Relaxed structures: Fm-3m RbCl(100) on Pbam Ca2SnO4(010)

5 cells of RbCl(100) on 6 of Ca2SnO4(010), with [001] along [101]; the film is strained by +4.2% and +0.8% in the plane and −0.4% along its normal. The learned potential PET-MAD placed the film on the substrate, for up to three pairs of terminations. DFT then relaxed up to 6 Å on each side of the interface, with the rest of the substrate held and the rest of the film rigid, and the same atoms of each slab alone.

The interface (48 Ca, 30 Cl, 96 O, 30 Rb and 24 Sn atoms), relaxed in r2SCAN+rVV10:
228
Lattice="3.2679 5.7479 0 -16.3396 5.7479 0 0 0 50.4" pbc="T T F"
O -8.172 3.879 7.033
O -4.905 3.879 7.033
O -1.637 3.879 7.033
O 1.631 3.879 7.033
O -11.44 9.627 7.033
O -8.172 9.627 7.033
Ca -13.074 5.237 7.27
Ca -9.806 5.237 7.27
Ca -6.538 5.237 7.27
Ca -3.27 5.237 7.27
Ca -0.002 5.237 7.27
Ca -13.074 10.985 7.27
O -3.268 1.515 8.339
O 0 1.515 8.339
O -13.072 7.263 8.339
O -9.804 7.263 8.339
O -6.536 7.263 8.339
O -3.268 7.263 8.339
Sn -4.902 2.851 8.769
Sn -1.634 2.851 8.769
Sn -14.706 8.599 8.769
Sn -11.438 8.599 8.769
Sn -8.17 8.599 8.769
Sn -4.902 8.599 8.769
O -9.804 4.139 9.349
O -6.537 4.139 9.349
O -3.269 4.139 9.349
O -0.001 4.139 9.349
O -13.072 9.887 9.349
O -9.804 9.887 9.349
Ca 0.001 0.41 10.59
Ca -13.071 6.158 10.59
Ca -9.803 6.158 10.59
Ca -6.535 6.158 10.59
Ca -3.267 6.158 10.59
Ca 0.001 6.158 10.59
O -4.902 2.075 10.651
O -1.634 2.075 10.651
O -14.706 7.823 10.651
O -11.438 7.823 10.651
O -8.17 7.823 10.651
O -4.902 7.823 10.651
O -11.439 4.96 11.767
O -8.171 4.96 11.767
O -4.903 4.96 11.767
O -1.635 4.96 11.767
O 1.633 4.96 11.767
O -11.439 10.708 11.767
Ca -6.536 3.277 11.864
Ca -3.268 3.277 11.864
Ca 0 3.277 11.864
Ca -13.072 9.024 11.864
Ca -9.804 9.024 11.864
Ca -6.536 9.024 11.864
O -3.268 1.305 13.147
O 0 1.305 13.147
O -13.072 7.053 13.147
O -9.804 7.053 13.147
O -6.536 7.053 13.147
O -3.268 7.053 13.147
Sn -14.706 5.748 13.622
Sn -11.438 5.748 13.622
Sn -8.17 5.748 13.622
Sn -4.902 5.748 13.622
Sn -1.634 5.748 13.622
Sn 1.634 5.748 13.622
O -9.804 4.443 14.098
O -6.536 4.443 14.098
O -3.268 4.443 14.098
O 0 4.443 14.098
O -13.072 10.191 14.098
O -9.804 10.191 14.098
Ca -6.536 2.471 15.381
Ca -3.268 2.471 15.381
Ca 0 2.471 15.381
Ca -13.072 8.219 15.381
Ca -9.804 8.219 15.381
Ca -6.536 8.219 15.381
O -1.634 0.786 15.493
O -14.706 6.534 15.493
O -11.438 6.534 15.493
O -8.17 6.534 15.493
O -4.902 6.534 15.493
O -1.634 6.534 15.493
O -8.17 3.66 16.592
O -4.902 3.66 16.592
O -1.634 3.66 16.592
O 1.634 3.66 16.592
O -11.438 9.408 16.592
O -8.17 9.408 16.592
Ca -13.072 5.345 16.704
Ca -9.804 5.345 16.704
Ca -6.536 5.345 16.704
Ca -3.268 5.345 16.704
Ca 0 5.345 16.704
Ca -13.072 11.093 16.704
O -3.268 1.569 17.987
O 0 1.569 17.987
O -13.072 7.317 17.987
O -9.804 7.317 17.987
O -6.536 7.317 17.987
O -3.268 7.317 17.987
Sn -8.17 2.874 18.463
Sn -4.902 2.874 18.463
Sn -1.634 2.874 18.463
Sn 1.634 2.874 18.463
Sn -11.438 8.622 18.463
Sn -8.17 8.622 18.463
O -9.804 4.179 18.938
O -6.536 4.179 18.938
O -3.268 4.179 18.938
O 0 4.179 18.938
O -13.072 9.927 18.938
O -9.804 9.927 18.938
Ca 0.004 0.4 20.241
Ca -13.072 6.148 20.24
Ca -9.813 6.157 20.233
Ca -6.541 6.165 20.221
Ca -3.265 6.17 20.222
Ca 0.008 6.16 20.236
O -4.894 2.093 20.323
O -1.625 2.091 20.326
O -14.707 7.835 20.33
O -11.446 7.838 20.327
O -8.177 7.84 20.324
O -4.902 7.841 20.321
O -8.178 4.963 21.422
O -4.899 4.972 21.41
O -1.619 4.976 21.439
Ca -6.535 3.302 21.482
Ca -3.264 3.311 21.469
Ca -0.002 3.289 21.5
O 1.638 4.95 21.468
O -11.446 4.958 21.458
Ca -13.072 9.017 21.525
Ca -9.804 9.022 21.52
Ca -6.538 9.035 21.502
O -11.444 10.7 21.466
O -3.242 1.294 22.746
O -6.544 7.035 22.741
O -3.274 7.05 22.736
O 0.01 1.285 22.796
O -13.072 7.031 22.814
O -9.822 7.029 22.776
Sn -14.694 5.72 23.342
Sn -11.426 5.727 23.341
Sn -8.172 5.737 23.294
Sn 1.634 5.739 23.337
Sn -4.913 5.76 23.282
Sn -1.644 5.791 23.304
O -6.518 4.412 23.716
O -3.262 4.457 23.72
O -9.784 4.39 23.76
O -0.034 4.443 23.808
O -13.09 10.149 23.806
O -9.801 10.139 23.773
Ca -3.226 2.481 24.794
Ca -6.577 2.438 24.86
Ca 0.024 2.419 24.861
Ca -6.561 8.144 24.899
Ca -13.064 8.157 24.938
Ca -9.807 8.187 24.943
O -8.181 6.693 25.043
O -1.622 6.832 25.049
O -1.636 0.968 25.11
O -14.7 6.649 25.124
O -11.421 6.658 25.124
O -4.916 6.715 25.052
Rb -0.43 5.682 27.111
Rb 3.164 5.742 27.149
Cl 1.375 3.069 27.243
Rb -9.362 5.745 27.188
Cl -7.938 8.927 27.185
Cl -2.519 3.256 27.335
Rb -12.965 5.851 27.295
Cl -11.431 8.87 27.27
Cl -7.239 3.213 27.43
Rb -5.02 5.575 27.433
Cl -15.064 5.802 30.213
Cl -10.67 6.371 30.242
Rb -13.423 8.659 30.19
Rb -1.62 2.095 30.303
Rb -8.981 9.213 30.251
Cl -4.615 3.552 30.418
Rb -7.717 4.633 30.401
Cl 0.049 4.959 30.352
Rb -2.938 6.421 30.394
Cl -6.079 7.475 30.374
Cl -1.713 1.605 33.555
Rb -4.655 3.329 33.555
Rb -0.079 4.479 33.555
Cl -7.596 5.054 33.555
Rb -15.112 5.628 33.555
Cl -3.021 6.203 33.555
Rb -10.537 6.778 33.555
Rb -5.962 7.928 33.555
Cl -13.478 8.502 33.555
Cl -8.903 9.652 33.555
Rb -1.713 1.605 36.819
Cl -4.655 3.329 36.819
Cl -0.079 4.479 36.819
Rb -7.596 5.054 36.819
Cl -15.112 5.628 36.819
Rb -3.021 6.203 36.819
Cl -10.537 6.778 36.819
Cl -5.962 7.928 36.819
Rb -13.478 8.502 36.819
Rb -8.903 9.652 36.819
Cl -1.72 1.604 40.095
Rb -4.643 3.336 40.09
Rb -0.068 4.486 40.09
Cl -7.602 5.053 40.095
Rb -15.1 5.636 40.09
Cl -3.027 6.202 40.095
Rb -10.525 6.785 40.09
Rb -5.95 7.935 40.09
Cl -13.484 8.501 40.095
Cl -8.909 9.651 40.095
Rb -1.713 1.603 43.336
Cl -4.656 3.325 43.342
Cl -0.081 4.475 43.342
Rb -7.596 5.052 43.336
Cl -15.113 5.624 43.342
Rb -3.021 6.201 43.336
Cl -10.538 6.774 43.342
Cl -5.963 7.924 43.342
Rb -13.478 8.5 43.336
Rb -8.903 9.65 43.336

The strained slab of Fm-3m RbCl(100) alone (30 Cl and 30 Rb atoms), relaxed in r2SCAN+rVV10:
60
Lattice="3.2679 5.7479 0 -16.3396 5.7479 0 0 0 30.24" pbc="T T F"
Cl -1.711 1.601 6.971
Rb -4.648 3.317 6.982
Rb -0.072 4.475 6.979
Cl -7.594 5.051 6.973
Rb -15.103 5.621 6.981
Cl -3.02 6.196 6.972
Rb -10.532 6.77 6.976
Rb -5.954 7.92 6.98
Cl -13.474 8.497 6.971
Cl -8.9 9.646 6.963
Rb -1.7 1.599 10.215
Cl -4.653 3.326 10.213
Cl -0.074 4.475 10.21
Rb -7.586 5.053 10.22
Cl -15.105 5.625 10.209
Rb -3.01 6.198 10.219
Cl -10.529 6.772 10.207
Cl -5.958 7.93 10.209
Rb -13.464 8.498 10.214
Rb -8.885 9.653 10.205
Cl -1.716 1.601 13.49
Rb -4.657 3.325 13.49
Rb -0.082 4.475 13.49
Cl -7.598 5.049 13.49
Rb -15.114 5.624 13.49
Cl -3.023 6.199 13.49
Rb -10.539 6.774 13.49
Rb -5.964 7.923 13.49
Cl -13.48 8.498 13.49
Cl -8.905 9.648 13.49
Rb -1.716 1.601 16.754
Cl -4.657 3.325 16.754
Cl -0.082 4.475 16.754
Rb -7.598 5.049 16.754
Cl -15.114 5.624 16.754
Rb -3.023 6.199 16.754
Cl -10.539 6.774 16.754
Cl -5.964 7.923 16.754
Rb -13.48 8.498 16.754
Rb -8.905 9.648 16.754
Cl -1.722 1.6 20.03
Rb -4.645 3.332 20.025
Rb -0.07 4.482 20.025
Cl -7.604 5.048 20.03
Rb -15.103 5.631 20.025
Cl -3.029 6.198 20.03
Rb -10.527 6.781 20.025
Rb -5.952 7.931 20.025
Cl -13.487 8.497 20.03
Cl -8.912 9.647 20.03
Rb -1.716 1.599 23.272
Cl -4.658 3.321 23.277
Cl -0.083 4.471 23.277
Rb -7.598 5.047 23.272
Cl -15.116 5.62 23.277
Rb -3.023 6.197 23.272
Cl -10.541 6.77 23.277
Cl -5.966 7.92 23.277
Rb -13.48 8.496 23.272
Rb -8.905 9.646 23.272

The interface (48 Ca, 30 Cl, 96 O, 30 Rb and 24 Sn atoms), relaxed in r2SCAN+rVV10:
228
Lattice="3.2679 5.7479 0 -16.3396 5.7479 0 0 0 50.4" pbc="T T F"
O 0 1.084 6.845
O -13.072 6.832 6.845
O -9.804 6.832 6.845
O -6.536 6.832 6.845
O -3.268 6.832 6.845
O 0 6.832 6.845
Sn -14.707 5.712 7.457
Sn -11.439 5.712 7.457
Sn -8.171 5.712 7.457
Sn -4.903 5.712 7.457
Sn -1.635 5.712 7.457
Sn 1.633 5.712 7.457
O -9.804 4.421 7.824
O -6.536 4.421 7.824
O -3.268 4.421 7.824
O 0 4.421 7.824
O -13.072 10.169 7.824
O -9.804 10.169 7.824
Ca -6.536 2.467 9.027
Ca -3.268 2.467 9.027
Ca 0 2.467 9.027
Ca -13.072 8.215 9.027
Ca -9.804 8.215 9.027
Ca -6.536 8.215 9.027
O -1.635 0.795 9.281
O -14.707 6.543 9.281
O -11.439 6.543 9.281
O -8.171 6.543 9.281
O -4.903 6.543 9.281
O -1.636 6.543 9.281
O -8.172 3.655 10.293
O -4.904 3.655 10.293
O -1.636 3.655 10.293
O 1.632 3.655 10.293
O -11.44 9.403 10.293
O -8.172 9.403 10.293
Ca -13.073 5.342 10.479
Ca -9.805 5.342 10.479
Ca -6.537 5.342 10.479
Ca -3.269 5.342 10.479
Ca -0.001 5.342 10.479
Ca -13.073 11.09 10.479
O -3.268 1.569 11.725
O 0 1.569 11.725
O -13.072 7.317 11.725
O -9.804 7.317 11.725
O -6.536 7.317 11.725
O -3.268 7.317 11.725
Sn -8.17 2.874 12.167
Sn -4.902 2.874 12.167
Sn -1.634 2.874 12.167
Sn 1.634 2.874 12.167
Sn -11.438 8.622 12.167
Sn -8.17 8.622 12.167
O -9.804 4.179 12.642
O -6.536 4.179 12.642
O -3.268 4.179 12.642
O 0 4.179 12.642
O -13.072 9.927 12.642
O -9.804 9.927 12.642
Ca 0 0.403 13.925
Ca -13.072 6.151 13.925
Ca -9.804 6.151 13.925
Ca -6.536 6.151 13.925
Ca -3.268 6.151 13.925
Ca 0 6.151 13.925
O -4.902 2.088 14.037
O -1.634 2.088 14.037
O -14.706 7.836 14.037
O -11.438 7.836 14.037
O -8.17 7.836 14.037
O -4.902 7.836 14.037
O -11.438 4.962 15.136
O -8.17 4.962 15.136
O -4.902 4.962 15.136
O -1.634 4.962 15.136
O 1.634 4.962 15.136
O -11.438 10.71 15.136
Ca -6.536 3.277 15.248
Ca -3.268 3.277 15.248
Ca 0 3.277 15.248
Ca -13.072 9.024 15.248
Ca -9.804 9.024 15.248
Ca -6.536 9.024 15.248
O -3.268 1.305 16.532
O 0 1.305 16.532
O -13.072 7.053 16.532
O -9.804 7.053 16.532
O -6.536 7.053 16.532
O -3.268 7.053 16.532
Sn -14.706 5.748 17.007
Sn -11.438 5.748 17.007
Sn -8.17 5.748 17.007
Sn -4.902 5.748 17.007
Sn -1.634 5.748 17.007
Sn 1.634 5.748 17.007
O -9.804 4.443 17.482
O -6.536 4.443 17.482
O -3.268 4.443 17.482
O 0 4.443 17.482
O -13.072 10.191 17.482
O -9.804 10.191 17.482
Ca -6.536 2.471 18.766
Ca -3.268 2.471 18.766
Ca 0 2.471 18.766
Ca -13.072 8.219 18.766
Ca -9.804 8.219 18.766
Ca -6.536 8.219 18.766
O -1.634 0.786 18.877
O -14.706 6.534 18.877
O -11.438 6.534 18.877
O -8.17 6.534 18.877
O -4.902 6.534 18.877
O -1.634 6.534 18.877
O -8.165 3.658 19.949
O -8.168 9.412 19.936
O -4.897 3.654 19.98
O -1.633 3.654 19.984
O 1.629 3.66 19.975
O -11.445 9.417 19.954
Ca -13.074 5.349 20.064
Ca -9.803 5.344 20.053
Ca -6.532 5.34 20.064
Ca -3.265 5.343 20.083
Ca -0.002 5.346 20.093
Ca -13.077 11.101 20.099
O -9.803 7.334 21.325
O -6.533 7.33 21.339
O -3.274 1.578 21.403
O -0.008 1.576 21.402
O -13.07 7.335 21.354
O -3.259 7.331 21.384
Sn -8.174 2.886 21.816
Sn 1.632 2.879 21.844
Sn -11.436 8.64 21.817
Sn -8.175 8.636 21.8
Sn -4.894 2.892 21.863
Sn -1.633 2.884 21.862
O -9.809 4.19 22.26
O -6.547 4.195 22.281
O -3.265 4.2 22.303
O 0.005 4.19 22.313
O -13.072 9.941 22.307
O -9.795 9.939 22.26
Ca -13.06 6.158 23.546
Ca -9.815 6.177 23.511
Ca -6.562 6.204 23.532
Ca -3.277 6.209 23.568
Ca 0.022 6.185 23.61
Ca 0.011 0.442 23.68
O -14.689 7.887 23.74
O -11.408 7.886 23.7
O -8.176 7.904 23.69
O -4.924 7.916 23.721
O -4.904 2.175 23.79
O -1.65 2.162 23.772
Ca -9.829 3.514 24.739
Ca -6.586 3.576 24.72
O -4.936 5.121 24.748
Ca -13.017 9.228 24.715
Ca -0.009 3.5 24.787
Ca -3.272 3.604 24.82
O -11.44 5.09 24.778
O -8.219 5.117 24.771
O -1.614 5.119 24.806
Ca -9.765 9.224 24.782
O -11.392 10.784 24.765
O 1.647 5.022 24.882
Rb -9.737 5.794 27.136
Cl 0.272 2.148 27.229
Rb -13.692 5.684 27.236
Rb -1.678 6.471 27.181
Cl -11.936 8.409 27.223
Cl -8.004 8.516 27.154
Cl -7.316 2.959 27.326
Rb -5.734 5.957 27.255
Cl -3.381 3.637 27.595
Rb 1.978 5.018 27.566
Cl -9.559 5.702 30.436
Rb -7.893 8.56 30.433
Rb -6.63 3.6 30.46
Rb -2.248 4.679 30.533
Cl -5.089 6.523 30.51
Rb -12.361 7.723 30.486
Cl -10.807 10.633 30.463
Rb -0.563 0.937 30.602
Cl -3.82 1.711 30.585
Cl 1.133 3.746 30.572
Cl -0.728 0.492 33.745
Rb -3.669 2.217 33.745
Rb 0.906 3.366 33.745
Cl -6.61 3.941 33.745
Cl -2.035 5.091 33.745
Rb -9.551 5.665 33.745
Rb -4.976 6.815 33.745
Cl -12.492 7.39 33.745
Cl -7.917 8.539 33.745
Rb -10.858 10.264 33.745
Rb -0.728 0.492 37.009
Cl -3.669 2.217 37.009
Cl 0.906 3.366 37.009
Rb -6.61 3.941 37.009
Rb -2.035 5.091 37.009
Cl -9.551 5.665 37.009
Cl -4.976 6.815 37.009
Rb -12.492 7.39 37.009
Rb -7.917 8.539 37.009
Cl -10.858 10.264 37.009
Cl -0.734 0.491 40.285
Rb -3.657 2.224 40.279
Rb 0.918 3.373 40.279
Cl -6.616 3.94 40.285
Cl -2.041 5.089 40.285
Rb -9.539 5.673 40.279
Rb -4.964 6.822 40.279
Cl -12.499 7.389 40.285
Cl -7.923 8.538 40.285
Rb -10.847 10.271 40.279
Rb -0.728 0.49 43.526
Cl -3.67 2.213 43.532
Cl 0.905 3.362 43.532
Rb -6.61 3.939 43.526
Rb -2.035 5.089 43.526
Cl -9.553 5.661 43.532
Cl -4.977 6.811 43.532
Rb -12.492 7.388 43.526
Rb -7.917 8.537 43.526
Cl -10.86 10.26 43.532

The interface (48 Ca, 30 Cl, 96 O, 30 Rb and 24 Sn atoms), relaxed in r2SCAN+rVV10:
228
Lattice="3.2679 5.7479 0 -16.3396 5.7479 0 0 0 50.4" pbc="T T F"
O -1.634 0.706 6.948
O -14.706 6.454 6.948
O -11.438 6.454 6.948
O -8.17 6.454 6.948
O -4.902 6.454 6.948
O -1.634 6.454 6.948
Ca -3.267 2.175 6.95
Ca 0.001 2.175 6.95
Ca -13.071 7.923 6.95
Ca -9.803 7.923 6.95
Ca -6.535 7.923 6.95
Ca -3.267 7.923 6.95
O -8.17 3.589 7.927
O -4.902 3.589 7.927
O -1.634 3.589 7.927
O 1.634 3.589 7.927
O -11.438 9.336 7.927
O -8.17 9.336 7.927
Ca -13.071 5.294 8.076
Ca -9.803 5.294 8.076
Ca -6.535 5.294 8.076
Ca -3.267 5.294 8.076
Ca 0.001 5.294 8.076
Ca -13.071 11.042 8.076
O -3.269 1.556 9.396
O -0.001 1.556 9.396
O -13.072 7.304 9.396
O -9.804 7.304 9.396
O -6.537 7.304 9.396
O -3.269 7.304 9.396
Sn -4.902 2.86 9.832
Sn -1.634 2.86 9.832
Sn -14.706 8.608 9.832
Sn -11.438 8.608 9.832
Sn -8.17 8.608 9.832
Sn -4.902 8.608 9.832
O -9.804 4.165 10.306
O -6.536 4.165 10.306
O -3.268 4.165 10.306
O 0 4.165 10.306
O -13.072 9.913 10.306
O -9.804 9.913 10.306
Ca 0 0.403 11.589
Ca -13.072 6.151 11.589
Ca -9.804 6.151 11.589
Ca -6.536 6.151 11.589
Ca -3.268 6.151 11.589
Ca 0 6.151 11.589
O -4.902 2.088 11.7
O -1.634 2.088 11.7
O -14.706 7.836 11.7
O -11.438 7.836 11.7
O -8.17 7.836 11.7
O -4.902 7.836 11.7
O -11.438 4.962 12.8
O -8.17 4.962 12.8
O -4.902 4.962 12.8
O -1.634 4.962 12.8
O 1.634 4.962 12.8
O -11.438 10.71 12.8
Ca -6.536 3.277 12.911
Ca -3.268 3.277 12.911
Ca 0 3.277 12.911
Ca -13.072 9.024 12.911
Ca -9.804 9.024 12.911
Ca -6.536 9.024 12.911
O -3.268 1.305 14.195
O 0 1.305 14.195
O -13.072 7.053 14.195
O -9.804 7.053 14.195
O -6.536 7.053 14.195
O -3.268 7.053 14.195
Sn -14.706 5.748 14.67
Sn -11.438 5.748 14.67
Sn -8.17 5.748 14.67
Sn -4.902 5.748 14.67
Sn -1.634 5.748 14.67
Sn 1.634 5.748 14.67
O -9.804 4.443 15.145
O -6.536 4.443 15.145
O -3.268 4.443 15.145
O 0 4.443 15.145
O -13.072 10.191 15.145
O -9.804 10.191 15.145
Ca -6.536 2.471 16.429
Ca -3.268 2.471 16.429
Ca 0 2.471 16.429
Ca -13.072 8.219 16.429
Ca -9.804 8.219 16.429
Ca -6.536 8.219 16.429
O -1.634 0.786 16.541
O -14.706 6.534 16.541
O -11.438 6.534 16.541
O -8.17 6.534 16.541
O -4.902 6.534 16.541
O -1.634 6.534 16.541
O -8.17 3.66 17.64
O -4.902 3.66 17.64
O -1.634 3.66 17.64
O 1.634 3.66 17.64
O -11.438 9.408 17.64
O -8.17 9.408 17.64
Ca -13.072 5.345 17.752
Ca -9.804 5.345 17.752
Ca -6.536 5.345 17.752
Ca -3.268 5.345 17.752
Ca 0 5.345 17.752
Ca -13.072 11.093 17.752
O -3.268 1.569 19.035
O 0 1.569 19.035
O -13.072 7.317 19.035
O -9.804 7.317 19.035
O -6.536 7.317 19.035
O -3.268 7.317 19.035
Sn -8.17 2.874 19.51
Sn -4.902 2.874 19.51
Sn -1.634 2.874 19.51
Sn 1.634 2.874 19.51
Sn -11.438 8.622 19.51
Sn -8.17 8.622 19.51
O -6.548 4.176 19.949
O -3.263 4.178 19.949
O -13.078 9.928 19.945
O -9.791 9.925 19.947
O -9.806 4.177 19.976
O 0.004 4.18 19.975
Ca -0.016 0.416 21.204
Ca -13.043 6.138 21.202
Ca -6.558 6.151 21.185
Ca -3.254 6.153 21.183
Ca 0.004 6.162 21.244
Ca -9.81 6.131 21.252
O -4.905 2.096 21.377
O -1.635 2.109 21.383
O -14.684 7.848 21.395
O -11.434 7.834 21.392
O -8.184 7.836 21.394
O -4.905 7.839 21.382
O -4.914 4.958 22.296
O -11.446 10.685 22.303
O -1.638 5.002 22.429
O -11.445 4.942 22.481
O -8.149 5 22.454
O 1.653 5.002 22.477
Ca -6.539 3.276 22.614
Ca -3.258 3.289 22.599
Ca 0.006 3.337 22.63
Ca -6.523 9.021 22.631
Ca -13.083 9.019 22.689
Ca -9.815 8.98 22.66
O 0.028 1.366 23.772
O -3.31 1.356 23.874
O -13.033 7.02 23.92
O -6.507 7.048 23.916
O -3.313 7.062 23.86
Sn -4.904 5.747 24.116
Sn -14.707 5.816 24.08
O -9.832 7.013 24.071
Sn -8.139 5.749 24.346
Sn -1.658 5.811 24.289
Sn 1.641 5.885 24.312
Sn -11.445 5.642 24.385
O -9.733 4.454 24.718
O -3.31 4.557 24.662
O -9.94 10.265 24.707
O -6.444 4.517 24.75
O -0.003 4.657 24.788
O -13.015 10.484 24.834
Rb -10.244 8.349 26.729
Rb -5.463 8.706 26.72
Cl -1.597 1.216 26.798
Rb -4.16 3.401 26.895
Cl -7.801 6.315 26.908
Cl -2.254 6.339 26.95
Cl -11.548 5.467 27.054
Rb 0.123 4.05 27.365
Rb -14.975 5.763 27.422
Cl -13.368 8.603 27.552
Cl -4.341 3.819 30.236
Rb -7.299 5.752 30.241
Cl -5.543 8.556 30.181
Rb -11.697 4.678 30.305
Rb -2.712 6.69 30.307
Rb -1.504 1.954 30.413
Cl -10.07 7.572 30.379
Cl 0.103 4.878 30.476
Cl -14.897 6.106 30.509
Rb -13.139 8.923 30.551
Cl -1.382 2.174 33.639
Rb -4.323 3.898 33.639
Cl -11.839 4.473 33.639
Rb 0.252 5.048 33.639
Cl -7.264 5.623 33.639
Rb -14.78 6.197 33.639
Cl -2.689 6.772 33.639
Rb -10.205 7.347 33.639
Rb -5.63 8.497 33.639
Cl -13.146 9.072 33.639
Rb -1.382 2.174 36.904
Cl -4.323 3.898 36.904
Rb -11.839 4.473 36.904
Cl 0.252 5.048 36.904
Rb -7.264 5.623 36.904
Cl -14.78 6.197 36.904
Rb -2.689 6.772 36.904
Cl -10.205 7.347 36.904
Cl -5.63 8.497 36.904
Rb -13.146 9.072 36.904
Cl -1.388 2.173 40.179
Rb -4.311 3.905 40.174
Cl -11.845 4.472 40.179
Rb 0.264 5.055 40.174
Cl -7.27 5.622 40.179
Rb -14.769 6.205 40.174
Cl -2.695 6.771 40.179
Rb -10.193 7.354 40.174
Rb -5.618 8.504 40.174
Cl -13.153 9.07 40.179
Rb -1.382 2.172 43.421
Cl -4.324 3.894 43.426
Rb -11.839 4.471 43.421
Cl 0.251 5.044 43.426
Rb -7.264 5.621 43.421
Cl -14.782 6.194 43.426
Rb -2.689 6.77 43.421
Cl -10.207 7.343 43.426
Cl -5.631 8.493 43.426
Rb -13.146 9.069 43.421
